Relaxed point defects in CaIrZn (Cmcm)

Each is one defect in a periodic cell, named by the atoms that it adds and removes. Nearby atoms may have rearranged, and its site needn't be the most stable one. Unless it was free, the lattice is the bulk crystal's, which may come from another functional.

One Zn vacancy (Ca16Ir16Zn15), relaxed in r2SCAN:
47
Lattice="8.3063 0 -5.4958 -16.6127 0 0 0 10.1756 0" pbc="T T T"
Ir -6.185 0.442 -4.254
Ir 6.185 0.442 -4.254
Ca -8.306 2.689 -4.253
Ca -4.151 2.783 -4.149
Ca 0 2.82 -4.108
Ca 4.151 2.783 -4.149
Ir -8.306 5.555 -4.123
Ir -4.144 5.61 -4.117
Ir 0 5.631 -4.109
Ir 4.144 5.61 -4.117
Ca -10.414 7.84 -4.072
Ca -6.199 7.84 -4.072
Ca -2.028 7.921 -4.116
Ca 2.028 7.921 -4.116
Ir -2.008 0.565 -4.025
Ir 2.008 0.565 -4.025
Zn -8.306 10.153 -2.94
Zn -10.384 5.038 -2.762
Zn -6.229 5.038 -2.762
Zn -4.153 0 -2.748
Zn 4.153 0 -2.748
Zn -2.078 5.138 -2.734
Zn 2.078 5.138 -2.734
Zn 0 0.022 -2.555
Ir -10.315 9.611 -1.471
Ir -6.298 9.611 -1.471
Ca -10.334 2.255 -1.379
Ca -6.278 2.255 -1.379
Ca -2.108 2.335 -1.423
Ca 2.108 2.335 -1.423
Ir -8.306 4.544 -1.386
Ir -12.45 4.566 -1.379
Ir -4.163 4.566 -1.379
Ir 0 4.621 -1.373
Ca -8.306 7.355 -1.388
Ca -12.457 7.393 -1.347
Ca -4.155 7.393 -1.347
Ca 0 7.487 -1.243
Ir -14.491 9.733 -1.242
Ir -2.122 9.733 -1.242
Zn -12.3 0 0
Zn -8.306 0 0
Zn -4.313 0 0
Zn -14.525 5.088 0
Zn -10.373 5.088 0
Zn -6.239 5.088 0
Zn -2.088 5.088 0
